Relaxed structures from a DFT study of the reaction Si2H6(g) → SiH3* + SiH3* (dissociative adsorption; the two halves go to the two atoms of one dimer) at whichever two nearby dimer atoms give the lowest path (bare Ge and bare Ge) on clean Ge(001)-2×1, strained by −1.5% in its plane

They can include metastable forms and reference structures, such as a clean host or a free molecule. Learned potentials proposed many of the starting structures, and made any amorphous part.

A slab (Ge112H32), relaxed in r2SCAN+rVV10 with the first 64 atoms held:
144
Lattice="15.761 0 0 0 15.761 0 0 0 27.5" pbc="T T F"
H 1.97 0.81 6
H 5.91 0.81 6
H 9.851 0.81 6
H 13.791 0.81 6
H 1.97 3.13 6
H 5.91 3.13 6
H 9.851 3.13 6
H 13.791 3.13 6
H 1.97 4.751 6
H 5.91 4.751 6
H 9.851 4.751 6
H 13.791 4.751 6
H 1.97 7.07 6
H 5.91 7.07 6
H 9.851 7.07 6
H 13.791 7.07 6
H 1.97 8.691 6
H 5.91 8.691 6
H 9.851 8.691 6
H 13.791 8.691 6
H 1.97 11.01 6
H 5.91 11.01 6
H 9.851 11.01 6
H 13.791 11.01 6
H 1.97 12.631 6
H 5.91 12.631 6
H 9.851 12.631 6
H 13.791 12.631 6
H 1.97 14.951 6
H 5.91 14.951 6
H 9.851 14.951 6
H 13.791 14.951 6
Ge 1.97 1.97 7.013
Ge 5.91 1.97 7.013
Ge 9.851 1.97 7.013
Ge 13.791 1.97 7.013
Ge 1.97 5.91 7.013
Ge 5.91 5.91 7.013
Ge 9.851 5.91 7.013
Ge 13.791 5.91 7.013
Ge 1.97 9.851 7.013
Ge 5.91 9.851 7.013
Ge 9.851 9.851 7.013
Ge 13.791 9.851 7.013
Ge 1.97 13.791 7.013
Ge 5.91 13.791 7.013
Ge 9.851 13.791 7.013
Ge 13.791 13.791 7.013
Ge 0 1.97 8.442
Ge 3.94 1.97 8.442
Ge 7.88 1.97 8.442
Ge 11.821 1.97 8.442
Ge 0 5.91 8.442
Ge 3.94 5.91 8.442
Ge 7.88 5.91 8.442
Ge 11.821 5.91 8.442
Ge 0 9.851 8.442
Ge 3.94 9.851 8.442
Ge 7.88 9.851 8.442
Ge 11.821 9.851 8.442
Ge 0 13.791 8.442
Ge 3.94 13.791 8.442
Ge 7.88 13.791 8.442
Ge 11.821 13.791 8.442
Ge 4.003 0 9.869
Ge 7.868 0 9.866
Ge 11.883 0 9.869
Ge 15.749 0 9.865
Ge 3.953 3.94 9.865
Ge 7.818 3.94 9.869
Ge 11.833 3.94 9.866
Ge 15.699 3.941 9.869
Ge 4.003 7.88 9.869
Ge 7.868 7.881 9.865
Ge 11.883 7.88 9.869
Ge 15.749 7.881 9.865
Ge 3.953 11.821 9.866
Ge 7.818 11.821 9.869
Ge 11.834 11.82 9.865
Ge 15.699 11.821 9.869
Ge 1.999 0.001 11.208
Ge 1.942 3.941 11.208
Ge 9.822 3.936 11.209
Ge 1.999 7.882 11.208
Ge 9.879 7.879 11.208
Ge 1.942 11.821 11.208
Ge 9.823 11.817 11.208
Ge 9.879 15.759 11.208
Ge 5.943 0 11.382
Ge 13.823 0.001 11.381
Ge 5.878 3.941 11.382
Ge 13.759 3.941 11.383
Ge 5.943 7.881 11.382
Ge 13.824 7.88 11.382
Ge 5.878 11.822 11.382
Ge 13.759 11.821 11.382
Ge 1.97 1.971 12.615
Ge 9.851 1.966 12.618
Ge 1.97 5.911 12.614
Ge 9.852 5.907 12.613
Ge 9.85 9.848 12.617
Ge 1.97 9.852 12.616
Ge 1.971 13.792 12.615
Ge 9.85 13.787 12.613
Ge 5.91 1.971 12.854
Ge 13.791 1.97 12.854
Ge 5.91 5.911 12.855
Ge 13.792 5.911 12.856
Ge 13.792 9.85 12.854
Ge 5.91 9.852 12.854
Ge 5.911 13.792 12.857
Ge 13.791 13.792 12.854
Ge 3.863 1.838 14.215
Ge 11.745 1.839 14.216
Ge 0.078 2.103 14.214
Ge 7.955 2.107 14.218
Ge 0.079 5.774 14.215
Ge 7.959 5.778 14.212
Ge 3.862 6.047 14.214
Ge 11.743 6.047 14.215
Ge 3.863 9.72 14.215
Ge 11.745 9.719 14.215
Ge 0.077 9.982 14.215
Ge 7.956 9.99 14.216
Ge 0.077 13.654 14.215
Ge 7.961 13.659 14.213
Ge 3.863 13.926 14.216
Ge 11.743 13.93 14.213
Ge 8.862 0.004 15.016
Ge 2.96 3.942 15.016
Ge 10.842 3.943 15.017
Ge 0.983 7.879 15.016
Ge 8.858 7.884 15.013
Ge 2.958 11.822 15.019
Ge 10.843 11.825 15.014
Ge 0.98 15.758 15.015
Ge 3.359 0.002 15.857
Ge 11.24 0.003 15.857
Ge 0.581 3.938 15.857
Ge 8.462 3.944 15.857
Ge 3.362 7.882 15.856
Ge 11.237 7.883 15.856
Ge 0.578 11.818 15.857
Ge 8.465 11.825 15.858

A slab (Ge112H38Si2), relaxed in r2SCAN+rVV10 with the first 64 atoms held:
152
Lattice="15.761 0 0 0 15.761 0 0 0 27.5" pbc="T T F"
H 1.97 0.81 6
H 5.91 0.81 6
H 9.851 0.81 6
H 13.791 0.81 6
H 1.97 3.13 6
H 5.91 3.13 6
H 9.851 3.13 6
H 13.791 3.13 6
H 1.97 4.751 6
H 5.91 4.751 6
H 9.851 4.751 6
H 13.791 4.751 6
H 1.97 7.07 6
H 5.91 7.07 6
H 9.851 7.07 6
H 13.791 7.07 6
H 1.97 8.691 6
H 5.91 8.691 6
H 9.851 8.691 6
H 13.791 8.691 6
H 1.97 11.01 6
H 5.91 11.01 6
H 9.851 11.01 6
H 13.791 11.01 6
H 1.97 12.631 6
H 5.91 12.631 6
H 9.851 12.631 6
H 13.791 12.631 6
H 1.97 14.951 6
H 5.91 14.951 6
H 9.851 14.951 6
H 13.791 14.951 6
Ge 1.97 1.97 7.013
Ge 5.91 1.97 7.013
Ge 9.851 1.97 7.013
Ge 13.791 1.97 7.013
Ge 1.97 5.91 7.013
Ge 5.91 5.91 7.013
Ge 9.851 5.91 7.013
Ge 13.791 5.91 7.013
Ge 1.97 9.851 7.013
Ge 5.91 9.851 7.013
Ge 9.851 9.851 7.013
Ge 13.791 9.851 7.013
Ge 1.97 13.791 7.013
Ge 5.91 13.791 7.013
Ge 9.851 13.791 7.013
Ge 13.791 13.791 7.013
Ge 0 1.97 8.442
Ge 3.94 1.97 8.442
Ge 7.88 1.97 8.442
Ge 11.821 1.97 8.442
Ge 0 5.91 8.442
Ge 3.94 5.91 8.442
Ge 7.88 5.91 8.442
Ge 11.821 5.91 8.442
Ge 0 9.851 8.442
Ge 3.94 9.851 8.442
Ge 7.88 9.851 8.442
Ge 11.821 9.851 8.442
Ge 0 13.791 8.442
Ge 3.94 13.791 8.442
Ge 7.88 13.791 8.442
Ge 11.821 13.791 8.442
Ge 3.998 -0.001 9.872
Ge 7.865 -0.001 9.868
Ge 11.882 -0.001 9.87
Ge 15.746 0.004 9.86
Ge 3.951 3.94 9.866
Ge 7.817 3.941 9.87
Ge 11.834 3.94 9.868
Ge 15.701 3.941 9.869
Ge 3.997 7.881 9.871
Ge 7.866 7.881 9.867
Ge 11.883 7.88 9.869
Ge 15.745 7.876 9.859
Ge 3.956 11.821 9.864
Ge 7.822 11.821 9.869
Ge 11.842 11.822 9.863
Ge 15.702 11.821 9.865
Ge 1.987 0.003 11.207
Ge 9.878 -0.001 11.212
Ge 1.943 3.939 11.213
Ge 9.821 3.942 11.211
Ge 1.987 7.877 11.205
Ge 9.879 7.884 11.209
Ge 1.944 11.821 11.201
Ge 9.832 11.824 11.2
Ge 13.827 0.001 11.379
Ge 5.877 3.939 11.384
Ge 13.761 3.94 11.384
Ge 5.94 7.883 11.385
Ge 13.826 7.877 11.378
Ge 5.883 11.822 11.382
Ge 13.766 11.821 11.381
Ge 5.939 15.756 11.388
Ge 1.971 1.97 12.621
Ge 9.852 1.97 12.619
Ge 1.972 5.911 12.617
Ge 9.851 5.915 12.619
Ge 1.969 9.845 12.595
Ge 9.866 9.861 12.609
Ge 1.97 13.795 12.597
Ge 9.86 13.785 12.617
Ge 13.814 9.846 12.847
Ge 5.908 1.968 12.857
Ge 13.798 1.97 12.854
Ge 5.908 5.912 12.856
Ge 13.796 5.91 12.857
Ge 5.908 9.854 12.857
Ge 5.906 13.785 12.864
Ge 13.816 13.794 12.851
Ge 3.864 1.833 14.223
Ge 11.75 1.839 14.214
Ge 0.08 2.1 14.223
Ge 7.956 2.101 14.218
Ge 0.082 5.776 14.221
Ge 7.954 5.771 14.219
Ge 3.864 6.047 14.221
Ge 11.747 6.045 14.216
Ge 3.829 9.728 14.17
Ge 11.767 9.704 14.203
Ge 0.095 9.998 14.214
Ge 7.975 9.975 14.195
Ge 0.097 13.641 14.217
Ge 7.968 13.659 14.215
Ge 3.827 13.917 14.179
Ge 11.767 13.937 14.205
Ge 8.869 0.002 15.022
Ge 2.961 3.941 15.024
Ge 10.842 3.941 15.018
Ge 0.987 7.885 15.007
Ge 8.866 7.872 15.018
Ge 10.912 11.82 15.011
Ge 0.99 15.754 15.012
Ge 2.994 11.82 15.147
H 5.843 11.876 15.515
Ge 3.364 7.905 15.834
Ge 8.533 11.808 15.818
Ge 3.366 15.741 15.845
Ge 11.251 0.002 15.855
Ge 0.581 3.939 15.86
Ge 8.463 3.936 15.859
Ge 11.246 7.882 15.859
Ge 0.543 11.817 15.905
H 3.877 11.741 16.841
Si 5.448 11.795 16.934
H 6.578 8.853 17.072
H 5.69 13.081 17.632
Si 6.133 9.861 18.068
H 5.01 9.315 18.868
H 7.258 10.218 18.965

A slab (Ge112H38Si2), relaxed in r2SCAN+rVV10 with the first 64 atoms held:
152
Lattice="15.761 0 0 0 15.761 0 0 0 27.5" pbc="T T F"
H 1.97 0.81 6
H 5.91 0.81 6
H 9.851 0.81 6
H 13.791 0.81 6
H 1.97 3.13 6
H 5.91 3.13 6
H 9.851 3.13 6
H 13.791 3.13 6
H 1.97 4.751 6
H 5.91 4.751 6
H 9.851 4.751 6
H 13.791 4.751 6
H 1.97 7.07 6
H 5.91 7.07 6
H 9.851 7.07 6
H 13.791 7.07 6
H 1.97 8.691 6
H 5.91 8.691 6
H 9.851 8.691 6
H 13.791 8.691 6
H 1.97 11.01 6
H 5.91 11.01 6
H 9.851 11.01 6
H 13.791 11.01 6
H 1.97 12.631 6
H 5.91 12.631 6
H 9.851 12.631 6
H 13.791 12.631 6
H 1.97 14.951 6
H 5.91 14.951 6
H 9.851 14.951 6
H 13.791 14.951 6
Ge 1.97 1.97 7.013
Ge 5.91 1.97 7.013
Ge 9.851 1.97 7.013
Ge 13.791 1.97 7.013
Ge 1.97 5.91 7.013
Ge 5.91 5.91 7.013
Ge 9.851 5.91 7.013
Ge 13.791 5.91 7.013
Ge 1.97 9.851 7.013
Ge 5.91 9.851 7.013
Ge 9.851 9.851 7.013
Ge 13.791 9.851 7.013
Ge 1.97 13.791 7.013
Ge 5.91 13.791 7.013
Ge 9.851 13.791 7.013
Ge 13.791 13.791 7.013
Ge 0 1.97 8.442
Ge 3.94 1.97 8.442
Ge 7.88 1.97 8.442
Ge 11.821 1.97 8.442
Ge 0 5.91 8.442
Ge 3.94 5.91 8.442
Ge 7.88 5.91 8.442
Ge 11.821 5.91 8.442
Ge 0 9.851 8.442
Ge 3.94 9.851 8.442
Ge 7.88 9.851 8.442
Ge 11.821 9.851 8.442
Ge 0 13.791 8.442
Ge 3.94 13.791 8.442
Ge 7.88 13.791 8.442
Ge 11.821 13.791 8.442
Ge 4.003 -0.001 9.871
Ge 7.869 0 9.868
Ge 11.883 0 9.87
Ge 15.752 0.001 9.864
Ge 3.952 3.94 9.867
Ge 7.818 3.941 9.871
Ge 11.831 3.939 9.866
Ge 15.7 3.941 9.871
Ge 4 7.881 9.871
Ge 7.867 7.881 9.866
Ge 11.88 7.88 9.868
Ge 15.746 7.877 9.861
Ge 3.954 11.82 9.866
Ge 7.821 11.821 9.87
Ge 11.836 11.823 9.862
Ge 15.701 11.821 9.867
Ge 9.879 0.001 11.213
Ge 1.942 3.938 11.213
Ge 9.822 3.942 11.212
Ge 1.991 7.871 11.204
Ge 9.877 7.884 11.209
Ge 1.942 11.817 11.206
Ge 9.829 11.826 11.206
Ge 1.998 15.758 11.212
Ge 13.827 0.003 11.379
Ge 5.876 3.943 11.385
Ge 13.757 3.939 11.382
Ge 5.942 7.884 11.385
Ge 13.823 7.876 11.376
Ge 5.88 11.821 11.383
Ge 13.76 11.823 11.378
Ge 5.944 15.758 11.387
Ge 1.972 1.967 12.619
Ge 9.851 1.972 12.62
Ge 1.969 5.909 12.622
Ge 9.846 5.915 12.617
Ge 1.962 9.839 12.602
Ge 9.857 9.859 12.61
Ge 1.975 13.786 12.615
Ge 9.855 13.79 12.62
Ge 13.793 9.848 12.84
Ge 13.803 13.795 12.849
Ge 5.91 1.971 12.856
Ge 13.793 1.97 12.856
Ge 5.906 5.915 12.86
Ge 13.784 5.909 12.853
Ge 5.912 9.854 12.859
Ge 5.915 13.786 12.863
Ge 3.865 1.837 14.22
Ge 11.744 1.844 14.219
Ge 0.079 2.098 14.219
Ge 7.956 2.107 14.219
Ge 0.068 5.769 14.214
Ge 7.956 5.783 14.216
Ge 3.861 6.05 14.227
Ge 11.738 6.052 14.218
Ge 3.844 9.716 14.188
Ge 11.754 9.712 14.206
Ge 0.071 9.989 14.205
Ge 7.973 9.994 14.203
Ge 0.085 13.65 14.217
Ge 7.965 13.655 14.225
Ge 3.86 13.921 14.213
Ge 11.76 13.937 14.208
Ge 8.863 0.004 15.018
Ge 2.961 3.942 15.022
Ge 10.836 3.947 15.017
Ge 0.955 7.879 15.002
Ge 8.857 7.888 15.024
Ge 2.957 11.816 15.031
Ge 10.883 11.825 14.997
Ge 0.987 15.755 15.017
Ge 3.327 7.898 15.846
Ge 8.517 11.818 15.85
Ge 11.243 0.004 15.856
Ge 0.581 3.937 15.857
Ge 8.456 3.946 15.857
Ge 11.246 7.889 15.865
Ge 0.565 11.813 15.868
Ge 3.365 15.755 15.858
H 5.603 11.726 16.284
H 6.327 8.19 16.545
Si 5.32 11.065 17.585
H 3.839 10.884 17.673
Si 6.419 9.001 17.79
H 7.862 9.227 18.079
H 5.746 11.976 18.678
H 5.819 8.229 18.907

A slab (Ge112H38Si2), relaxed in r2SCAN+rVV10 with the first 64 atoms held:
152
Lattice="15.761 0 0 0 15.761 0 0 0 27.5" pbc="T T F"
H 1.97 0.81 6
H 5.91 0.81 6
H 9.851 0.81 6
H 13.791 0.81 6
H 1.97 3.13 6
H 5.91 3.13 6
H 9.851 3.13 6
H 13.791 3.13 6
H 1.97 4.751 6
H 5.91 4.751 6
H 9.851 4.751 6
H 13.791 4.751 6
H 1.97 7.07 6
H 5.91 7.07 6
H 9.851 7.07 6
H 13.791 7.07 6
H 1.97 8.691 6
H 5.91 8.691 6
H 9.851 8.691 6
H 13.791 8.691 6
H 1.97 11.01 6
H 5.91 11.01 6
H 9.851 11.01 6
H 13.791 11.01 6
H 1.97 12.631 6
H 5.91 12.631 6
H 9.851 12.631 6
H 13.791 12.631 6
H 1.97 14.951 6
H 5.91 14.951 6
H 9.851 14.951 6
H 13.791 14.951 6
Ge 1.97 1.97 7.013
Ge 5.91 1.97 7.013
Ge 9.851 1.97 7.013
Ge 13.791 1.97 7.013
Ge 1.97 5.91 7.013
Ge 5.91 5.91 7.013
Ge 9.851 5.91 7.013
Ge 13.791 5.91 7.013
Ge 1.97 9.851 7.013
Ge 5.91 9.851 7.013
Ge 9.851 9.851 7.013
Ge 13.791 9.851 7.013
Ge 1.97 13.791 7.013
Ge 5.91 13.791 7.013
Ge 9.851 13.791 7.013
Ge 13.791 13.791 7.013
Ge 0 1.97 8.442
Ge 3.94 1.97 8.442
Ge 7.88 1.97 8.442
Ge 11.821 1.97 8.442
Ge 0 5.91 8.442
Ge 3.94 5.91 8.442
Ge 7.88 5.91 8.442
Ge 11.821 5.91 8.442
Ge 0 9.851 8.442
Ge 3.94 9.851 8.442
Ge 7.88 9.851 8.442
Ge 11.821 9.851 8.442
Ge 0 13.791 8.442
Ge 3.94 13.791 8.442
Ge 7.88 13.791 8.442
Ge 11.821 13.791 8.442
Ge 4.003 0 9.868
Ge 7.867 0.002 9.862
Ge 11.88 0 9.871
Ge 15.748 0.001 9.865
Ge 3.954 3.94 9.865
Ge 7.821 3.94 9.868
Ge 11.834 3.939 9.866
Ge 15.7 3.939 9.868
Ge 4.003 7.881 9.87
Ge 7.865 7.879 9.863
Ge 11.879 7.881 9.871
Ge 15.747 7.881 9.866
Ge 3.954 11.82 9.866
Ge 7.821 11.82 9.868
Ge 11.833 11.82 9.866
Ge 15.699 11.821 9.869
Ge 1.999 0 11.207
Ge 9.873 0.001 11.208
Ge 1.943 3.94 11.207
Ge 9.824 3.936 11.211
Ge 1.998 7.882 11.209
Ge 9.87 7.881 11.207
Ge 1.942 11.819 11.208
Ge 9.823 11.817 11.21
Ge 5.945 0.001 11.379
Ge 13.823 -0.001 11.382
Ge 5.881 3.943 11.381
Ge 13.761 3.936 11.381
Ge 5.944 7.884 11.383
Ge 13.822 7.882 11.382
Ge 5.881 11.82 11.38
Ge 13.76 11.821 11.382
Ge 1.973 1.97 12.615
Ge 9.852 1.968 12.622
Ge 1.973 5.911 12.614
Ge 9.851 5.91 12.611
Ge 9.853 9.843 12.615
Ge 1.971 9.851 12.619
Ge 1.974 13.79 12.613
Ge 9.853 13.793 12.605
Ge 13.797 5.907 12.849
Ge 5.921 13.791 12.85
Ge 5.916 1.972 12.851
Ge 13.792 1.967 12.858
Ge 5.915 5.912 12.854
Ge 5.923 9.854 12.857
Ge 13.792 9.852 12.856
Ge 13.795 13.791 12.856
Ge 3.87 1.84 14.211
Ge 11.746 1.829 14.224
Ge 0.082 2.102 14.216
Ge 7.957 2.109 14.221
Ge 0.081 5.775 14.213
Ge 7.963 5.781 14.215
Ge 3.867 6.048 14.213
Ge 11.749 6.034 14.202
Ge 3.87 9.72 14.213
Ge 11.73 9.714 14.192
Ge 0.076 9.986 14.22
Ge 7.967 10.001 14.227
Ge 0.083 13.66 14.215
Ge 7.968 13.654 14.209
Ge 3.872 13.927 14.208
Ge 11.73 13.932 14.185
Ge 0.995 0 15.019
Ge 8.856 0.001 15.011
Ge 2.965 3.943 15.015
Ge 10.842 3.936 15.017
Ge 0.982 7.881 15.016
Ge 8.863 7.887 15.015
Ge 2.97 11.825 15.017
Ge 10.895 11.827 15.1
Ge 11.249 7.87 15.831
Ge 3.379 0.001 15.852
Ge 0.586 3.94 15.855
Ge 8.463 3.946 15.857
Ge 3.363 7.884 15.853
Ge 0.589 11.824 15.855
Ge 8.457 11.837 15.881
Ge 11.234 15.743 15.85
H 11.799 12.027 16.831
H 13.38 10.241 17.18
Si 12.392 11.085 17.89
H 9.554 9.624 17.962
H 13.087 12.021 18.811
Si 10.629 9.947 18.929
H 11.155 8.707 19.549
H 10.081 10.837 19.985

A slab (Ge112H38Si2), relaxed in r2SCAN+rVV10 with the first 64 atoms held:
152
Lattice="15.761 0 0 0 15.761 0 0 0 27.5" pbc="T T F"
H 1.97 0.81 6
H 5.91 0.81 6
H 9.851 0.81 6
H 13.791 0.81 6
H 1.97 3.13 6
H 5.91 3.13 6
H 9.851 3.13 6
H 13.791 3.13 6
H 1.97 4.751 6
H 5.91 4.751 6
H 9.851 4.751 6
H 13.791 4.751 6
H 1.97 7.07 6
H 5.91 7.07 6
H 9.851 7.07 6
H 13.791 7.07 6
H 1.97 8.691 6
H 5.91 8.691 6
H 9.851 8.691 6
H 13.791 8.691 6
H 1.97 11.01 6
H 5.91 11.01 6
H 9.851 11.01 6
H 13.791 11.01 6
H 1.97 12.631 6
H 5.91 12.631 6
H 9.851 12.631 6
H 13.791 12.631 6
H 1.97 14.951 6
H 5.91 14.951 6
H 9.851 14.951 6
H 13.791 14.951 6
Ge 1.97 1.97 7.013
Ge 5.91 1.97 7.013
Ge 9.851 1.97 7.013
Ge 13.791 1.97 7.013
Ge 1.97 5.91 7.013
Ge 5.91 5.91 7.013
Ge 9.851 5.91 7.013
Ge 13.791 5.91 7.013
Ge 1.97 9.851 7.013
Ge 5.91 9.851 7.013
Ge 9.851 9.851 7.013
Ge 13.791 9.851 7.013
Ge 1.97 13.791 7.013
Ge 5.91 13.791 7.013
Ge 9.851 13.791 7.013
Ge 13.791 13.791 7.013
Ge 0 1.97 8.442
Ge 3.94 1.97 8.442
Ge 7.88 1.97 8.442
Ge 11.821 1.97 8.442
Ge 0 5.91 8.442
Ge 3.94 5.91 8.442
Ge 7.88 5.91 8.442
Ge 11.821 5.91 8.442
Ge 0 9.851 8.442
Ge 3.94 9.851 8.442
Ge 7.88 9.851 8.442
Ge 11.821 9.851 8.442
Ge 0 13.791 8.442
Ge 3.94 13.791 8.442
Ge 7.88 13.791 8.442
Ge 11.821 13.791 8.442
Ge 3.987 0.003 9.86
Ge 7.861 0.001 9.859
Ge 15.74 0.001 9.865
Ge 3.962 3.942 9.873
Ge 7.829 3.941 9.876
Ge 11.832 3.936 9.868
Ge 15.701 3.94 9.869
Ge 3.991 7.877 9.865
Ge 7.861 7.88 9.865
Ge 11.867 7.885 9.878
Ge 15.74 7.88 9.867
Ge 3.955 11.819 9.863
Ge 7.841 11.819 9.866
Ge 11.857 11.821 9.857
Ge 15.704 11.82 9.87
Ge 11.875 15.759 9.871
Ge 1.99 0.003 11.206
Ge 9.861 0.006 11.209
Ge 1.945 3.945 11.208
Ge 9.831 3.949 11.227
Ge 1.992 7.878 11.209
Ge 9.854 7.871 11.227
Ge 1.948 11.817 11.212
Ge 9.853 11.804 11.198
Ge 5.929 0.022 11.359
Ge 13.817 0 11.385
Ge 13.76 3.942 11.38
Ge 5.892 3.959 11.396
Ge 5.929 7.854 11.372
Ge 13.816 7.878 11.384
Ge 5.896 11.81 11.364
Ge 13.77 11.818 11.39
Ge 1.973 1.972 12.612
Ge 9.86 1.965 12.631
Ge 1.97 5.912 12.622
Ge 9.829 5.907 12.637
Ge 1.972 9.847 12.621
Ge 9.917 9.862 12.621
Ge 1.976 13.793 12.61
Ge 9.928 13.777 12.581
Ge 5.883 9.835 12.823
Ge 5.866 13.799 12.799
Ge 5.909 1.975 12.853
Ge 13.794 1.973 12.856
Ge 5.942 5.917 12.897
Ge 13.769 5.906 12.856
Ge 13.777 9.843 12.862
Ge 13.798 13.796 12.86
Ge 7.946 9.704 14.145
Ge 7.932 13.836 14.12
Ge 3.863 1.844 14.213
Ge 11.75 1.861 14.234
Ge 0.082 2.105 14.214
Ge 7.947 2.148 14.229
Ge 0.063 5.772 14.208
Ge 8.01 5.853 14.247
Ge 3.868 6.051 14.22
Ge 11.732 6.085 14.223
Ge 3.864 9.702 14.225
Ge 11.742 9.696 14.235
Ge 0.071 9.982 14.208
Ge 0.088 13.658 14.213
Ge 3.861 13.93 14.216
Ge 11.746 13.906 14.21
Ge 0.991 0.003 15.015
Ge 8.954 0.091 15.028
Ge 2.959 3.949 15.018
Ge 10.83 3.972 15.017
Ge 0.962 7.875 15.01
Ge 2.972 11.816 15.011
Ge 8.807 11.777 14.999
Ge 11.268 11.812 15.392
Ge 8.741 7.835 15.511
Ge 0.593 11.816 15.849
Ge 3.374 0.009 15.858
Ge 0.578 3.943 15.853
Ge 8.459 3.976 15.852
Ge 3.337 7.873 15.868
Ge 11.284 7.888 15.913
Ge 11.313 15.751 15.858
H 6.092 8.131 17.338
Si 7.563 8.116 17.559
Si 11.61 11.851 17.748
H 13.065 11.968 18.019
H 7.962 9.425 18.146
H 11.088 10.598 18.347
H 10.902 13.013 18.341
H 7.895 7.038 18.526

A slab (Ge112H38Si2), relaxed in r2SCAN+rVV10 with the first 64 atoms held:
152
Lattice="15.761 0 0 0 15.761 0 0 0 27.5" pbc="T T F"
H 1.97 0.81 6
H 5.91 0.81 6
H 9.851 0.81 6
H 13.791 0.81 6
H 1.97 3.13 6
H 5.91 3.13 6
H 9.851 3.13 6
H 13.791 3.13 6
H 1.97 4.751 6
H 5.91 4.751 6
H 9.851 4.751 6
H 13.791 4.751 6
H 1.97 7.07 6
H 5.91 7.07 6
H 9.851 7.07 6
H 13.791 7.07 6
H 1.97 8.691 6
H 5.91 8.691 6
H 9.851 8.691 6
H 13.791 8.691 6
H 1.97 11.01 6
H 5.91 11.01 6
H 9.851 11.01 6
H 13.791 11.01 6
H 1.97 12.631 6
H 5.91 12.631 6
H 9.851 12.631 6
H 13.791 12.631 6
H 1.97 14.951 6
H 5.91 14.951 6
H 9.851 14.951 6
H 13.791 14.951 6
Ge 1.97 1.97 7.013
Ge 5.91 1.97 7.013
Ge 9.851 1.97 7.013
Ge 13.791 1.97 7.013
Ge 1.97 5.91 7.013
Ge 5.91 5.91 7.013
Ge 9.851 5.91 7.013
Ge 13.791 5.91 7.013
Ge 1.97 9.851 7.013
Ge 5.91 9.851 7.013
Ge 9.851 9.851 7.013
Ge 13.791 9.851 7.013
Ge 1.97 13.791 7.013
Ge 5.91 13.791 7.013
Ge 9.851 13.791 7.013
Ge 13.791 13.791 7.013
Ge 0 1.97 8.442
Ge 3.94 1.97 8.442
Ge 7.88 1.97 8.442
Ge 11.821 1.97 8.442
Ge 0 5.91 8.442
Ge 3.94 5.91 8.442
Ge 7.88 5.91 8.442
Ge 11.821 5.91 8.442
Ge 0 9.851 8.442
Ge 3.94 9.851 8.442
Ge 7.88 9.851 8.442
Ge 11.821 9.851 8.442
Ge 0 13.791 8.442
Ge 3.94 13.791 8.442
Ge 7.88 13.791 8.442
Ge 11.821 13.791 8.442
Ge 3.988 0.003 9.86
Ge 7.861 0.001 9.859
Ge 15.74 0.001 9.864
Ge 3.962 3.942 9.873
Ge 7.829 3.941 9.876
Ge 11.832 3.935 9.869
Ge 15.701 3.94 9.869
Ge 3.991 7.877 9.865
Ge 7.861 7.88 9.865
Ge 11.868 7.886 9.878
Ge 15.74 7.88 9.867
Ge 3.955 11.819 9.864
Ge 7.841 11.819 9.866
Ge 11.857 11.822 9.857
Ge 15.704 11.821 9.87
Ge 11.876 15.759 9.871
Ge 1.99 0.003 11.206
Ge 9.861 0.006 11.209
Ge 1.945 3.945 11.209
Ge 9.83 3.949 11.227
Ge 1.992 7.878 11.209
Ge 9.854 7.87 11.226
Ge 1.948 11.816 11.212
Ge 9.854 11.804 11.198
Ge 5.929 0.021 11.36
Ge 13.818 0.001 11.385
Ge 13.76 3.942 11.38
Ge 5.892 3.959 11.396
Ge 5.929 7.855 11.372
Ge 13.817 7.878 11.383
Ge 5.897 11.809 11.364
Ge 13.77 11.817 11.39
Ge 1.972 1.972 12.613
Ge 9.86 1.965 12.63
Ge 1.969 5.912 12.622
Ge 9.829 5.906 12.638
Ge 1.972 9.847 12.621
Ge 9.918 9.861 12.619
Ge 1.976 13.793 12.609
Ge 9.93 13.777 12.581
Ge 5.885 9.835 12.825
Ge 5.868 13.798 12.8
Ge 5.909 1.976 12.853
Ge 13.793 1.973 12.855
Ge 5.941 5.917 12.897
Ge 13.769 5.906 12.854
Ge 13.778 9.843 12.86
Ge 13.799 13.797 12.857
Ge 7.949 9.702 14.146
Ge 7.935 13.835 14.121
Ge 3.863 1.845 14.213
Ge 11.751 1.863 14.231
Ge 0.08 2.104 14.215
Ge 7.948 2.148 14.23
Ge 0.061 5.772 14.207
Ge 8.009 5.853 14.245
Ge 3.867 6.052 14.22
Ge 11.733 6.088 14.222
Ge 3.865 9.702 14.226
Ge 11.743 9.695 14.232
Ge 0.07 9.982 14.207
Ge 0.088 13.658 14.211
Ge 3.862 13.93 14.216
Ge 11.749 13.907 14.208
Ge 0.992 0.002 15.014
Ge 8.955 0.091 15.026
Ge 2.958 3.95 15.018
Ge 10.833 3.976 15.012
Ge 0.961 7.875 15.009
Ge 2.972 11.816 15.011
Ge 8.811 11.776 15
Ge 11.273 11.812 15.389
Ge 8.743 7.831 15.509
Ge 8.462 3.978 15.849
Ge 0.593 11.817 15.847
Ge 3.373 0.009 15.858
Ge 0.577 3.943 15.853
Ge 3.336 7.873 15.868
Ge 11.287 7.889 15.911
Ge 11.314 15.753 15.855
H 6.095 8.144 17.333
Si 7.566 8.114 17.557
Si 11.619 11.837 17.745
H 13.078 11.897 18.013
H 7.976 9.418 18.149
H 11.051 10.604 18.343
H 10.958 13.024 18.341
H 7.887 7.03 18.52
